Relaxed structures from a DFT study of the aqueous equilibrium [Al(H2O)6]³⁺ + H2P2O7²⁻ ⇌ [Al(H2P2O7)(H2O)5]⁺ + H2O; ligand, in any protonation state: pyrophosphate

They can include metastable forms and fragments. Learned potentials proposed many of the starting structures.

A dissolved species (1 Al, 12 H, 12 O and 2 P atoms, charge +1, singlet), relaxed in B3LYP-D4 in a continuum of water:
27
pbc="F F F"
Al 1.121 -0.337 0.271
O -0.384 0.416 0.985
P -1.857 0.056 1.121
O -2.491 0.904 2.301
O -2.111 -1.403 1.225
O -2.619 0.748 -0.1
P -2.032 1.337 -1.504
O -1.629 0.171 -2.36
O -0.972 2.36 -1.228
O -3.395 1.996 -1.993
O 0.724 -1.928 1.302
O 0.327 -1.133 -1.284
O 1.38 1.289 -0.684
O 2.165 0.355 1.747
O 2.773 -1.076 -0.379
H -2.344 0.535 3.189
H 0.522 1.771 -0.928
H -3.328 2.478 -2.835
H -0.246 -2.077 1.396
H 1.135 -2.78 1.075
H 0.073 -2.068 -1.23
H -0.425 -0.649 -1.773
H 1.96 1.299 -1.462
H 2.433 -0.237 2.47
H 2.907 0.959 1.578
H 3.522 -1.268 0.21
H 2.791 -1.717 -1.109

A dissolved species (1 Al, 12 H, 12 O and 2 P atoms, charge +1, singlet), relaxed in B3LYP-D4 in a continuum of water:
27
pbc="F F F"
Al 1.099 0.39 -0.486
O -0.651 0.855 -0.206
P -1.959 0.224 -0.677
O -3.112 1.302 -0.588
O -1.922 -0.352 -2.044
O -2.337 -0.892 0.402
P -1.923 -0.99 1.994
O -0.457 -1.343 2.042
O -2.41 0.213 2.706
O -2.809 -2.24 2.432
O 1.529 2.246 -0.672
O 0.788 0.118 -2.378
O 1.457 0.452 1.409
O 2.959 0.044 -0.809
O 0.726 -1.48 -0.263
H -3.265 1.687 0.295
H -2.495 -3.1 2.103
H 0.827 2.889 -0.87
H 2.345 2.545 -1.108
H -0.163 -0.111 -2.548
H 1.022 0.834 -2.993
H 0.79 -0.103 1.9
H 1.482 1.324 1.838
H 3.535 -0.221 -0.071
H 3.237 -0.461 -1.592
H 0.286 -1.694 0.614
H 1.423 -2.135 -0.431

A dissolved species (1 Al, 12 H, 12 O and 2 P atoms, charge +1, singlet), relaxed in B3LYP-D4 in a continuum of water:
27
pbc="F F F"
Al 1.059 -0.173 -0.607
O -0.539 0.717 -0.739
P -1.988 0.245 -0.65
O -2.929 1.392 -1.205
O -2.224 -1.085 -1.273
O -2.405 0.241 0.884
P -1.81 1.101 2.159
O -2.061 2.543 1.948
O -0.401 0.615 2.392
O -2.774 0.573 3.313
O 1.823 0.901 -2.008
O 0.406 -1.459 -1.876
O 0.527 -1.291 0.878
O 2.757 -1.074 -0.503
O 1.601 1.134 0.689
H -2.917 1.496 -2.173
H -2.597 -0.337 3.608
H 2.586 1.472 -1.815
H 1.971 0.51 -2.886
H -0.583 -1.561 -1.83
H 0.802 -2.345 -1.925
H -0.024 -2.074 0.72
H 0.106 -0.754 1.615
H 3.351 -1.146 -1.269
H 2.853 -1.884 0.027
H 0.931 1.186 1.428
H 2.478 1.057 1.098

A dissolved species (1 Al, 10 H, 11 O and 2 P atoms, charge +1, singlet), relaxed in B3LYP-D4 in a continuum of water:
24
pbc="F F F"
Al 0.454 0.726 -0.291
O -0.555 -0.707 -0.903
P -0.41 -2.145 -0.406
O 0.937 -2.732 -0.624
O -1.609 -3.018 -0.938
O -0.785 -2.105 1.162
P -0.537 -0.852 2.166
O 0.431 0.076 1.447
O -0.179 -1.363 3.497
O -1.912 -0.044 2.119
O 2.118 -0.223 -0.634
O 0.459 1.435 -2.079
O -1.108 1.804 0.112
O 1.546 2.233 0.197
H -1.429 -3.512 -1.758
H -2.67 -0.448 2.578
H 1.988 -1.205 -0.679
H 2.626 0.029 -1.424
H 0.602 2.381 -2.252
H -0.18 1.105 -2.733
H -1.708 1.421 0.786
H -1.663 2.118 -0.622
H 2.437 2.077 0.554
H 1.147 2.946 0.725

A dissolved species with 12 outer waters (1 Al, 34 H, 23 O and 2 P atoms, charge +1, singlet), relaxed in B3LYP-D4 in a continuum of water:
60
pbc="F F F"
Al -0.335 0.539 0.311
O -1.042 -0.985 -0.483
P -0.7 -2.449 -0.256
O 0.681 -2.84 -0.658
O -1.837 -3.327 -0.895
O -0.922 -2.733 1.314
P -1.063 -1.598 2.474
O -0.273 -0.387 1.975
O -0.61 -2.173 3.762
O -2.592 -1.253 2.496
O 1.428 -0.062 -0.129
O -0.586 1.46 -1.345
O -2.12 1.192 0.798
O 0.44 2.092 1.027
H -1.918 -3.154 -1.892
H -3.173 -1.482 1.668
H 1.562 -0.977 -0.441
H 2.221 0.517 -0.345
H 0.2 1.943 -1.739
H -1.066 0.976 -2.064
H -2.463 0.784 1.613
H -2.823 1.017 0.1
H 1.331 2.145 1.477
H -0.139 2.85 1.311
O 0.902 -2.819 -3.428
H 0.952 -2.813 -2.443
H 1.347 -2.004 -3.708
O 2.857 2.101 2.107
H 2.819 1.2 2.534
H 3.077 2.737 2.803
O -2.16 0.134 -3.122
H -2.035 -0.833 -3.286
H -2.357 0.53 -3.985
O 2.468 -0.418 2.878
H 2.255 -0.662 3.809
H 1.598 -0.463 2.434
O 3.371 1.615 -0.551
H 4.263 1.265 -0.797
H 3.422 1.929 0.379
O -3.867 0.493 -1.033
H -4.635 1.039 -1.261
H -3.342 0.377 -1.866
O 1.547 2.689 -2.294
H 2.273 2.407 -1.687
H 1.498 3.653 -2.209
O 5.816 0.607 -1.244
H 5.774 -0.344 -1.433
H 6.179 1 -2.055
O -1.785 -2.595 -3.405
H -2.24 -3.085 -4.107
H -0.807 -2.699 -3.571
O -4.061 -1.808 0.485
H -4.065 -1.01 -0.097
H -3.591 -2.487 -0.034
O 1.476 -1.309 5.306
H 1.155 -0.609 5.894
H 0.68 -1.608 4.804
O -1.42 3.87 1.68
H -1.505 4.618 1.068
H -2.06 3.206 1.359

A dissolved species with 12 outer waters (1 Al, 36 H, 24 O and 2 P atoms, charge +1, singlet), relaxed in B3LYP-D4 in a continuum of water:
63
pbc="F F F"
Al 0.473 0.689 -0.353
O -1.273 1.116 0.061
P -2.669 0.557 -0.132
O -3.688 1.698 0.259
O -3.012 0.006 -1.468
O -2.87 -0.602 0.962
P -2.306 -0.758 2.492
O -0.831 -1.073 2.39
O -2.7 0.441 3.289
O -3.111 -2.017 2.98
O 0.889 2.535 -0.487
O -0.015 0.496 -2.189
O 0.916 0.734 1.54
O 2.291 0.328 -0.861
O 0.193 -1.178 -0.085
H -3.359 2.275 1.004
H -2.786 -2.907 2.603
H 0.156 3.196 -0.325
H 1.458 2.848 -1.237
H -0.953 0.455 -2.436
H 0.558 0.731 -2.989
H 0.31 0.1 2.02
H 0.767 1.619 1.994
H 2.849 -0.015 -0.117
H 2.422 -0.313 -1.618
H -0.27 -1.47 0.729
H 0.183 -1.867 -0.807
O -2.476 2.929 2.345
H -2.544 2.045 2.803
H -2.993 3.55 2.881
O 3.334 -0.693 1.398
H 2.631 -0.18 1.845
H 4.164 -0.473 1.847
O 2.493 3.221 -2.555
H 3.423 3.275 -2.283
H 2.307 4.073 -2.982
O -2.22 -2.15 -2.944
H -2.497 -1.374 -2.398
H -2.309 -1.857 -3.864
O 0.338 2.966 2.825
H -0.633 3.048 2.694
H 0.712 3.757 2.406
O 2.5 -1.381 -2.89
H 1.725 -1.971 -2.724
H 3.278 -1.957 -2.913
O 0.342 -3.556 2.645
H -0.016 -2.64 2.665
H 1.073 -3.518 1.985
O -2.207 -4.276 2.059
H -2.355 -4.358 1.105
H -1.227 -4.149 2.166
O 1.654 1.026 -4.091
H 2.184 0.231 -3.877
H 2.103 1.778 -3.643
O -1.124 4.198 0.033
H -0.848 5.071 0.35
H -1.599 3.794 0.785
O 0.249 -2.797 -2.142
H -0.653 -2.606 -2.525
H 0.29 -3.755 -2.005
O 2.451 -3.298 0.813
H 2.034 -3.194 -0.056
H 2.795 -2.403 1.027
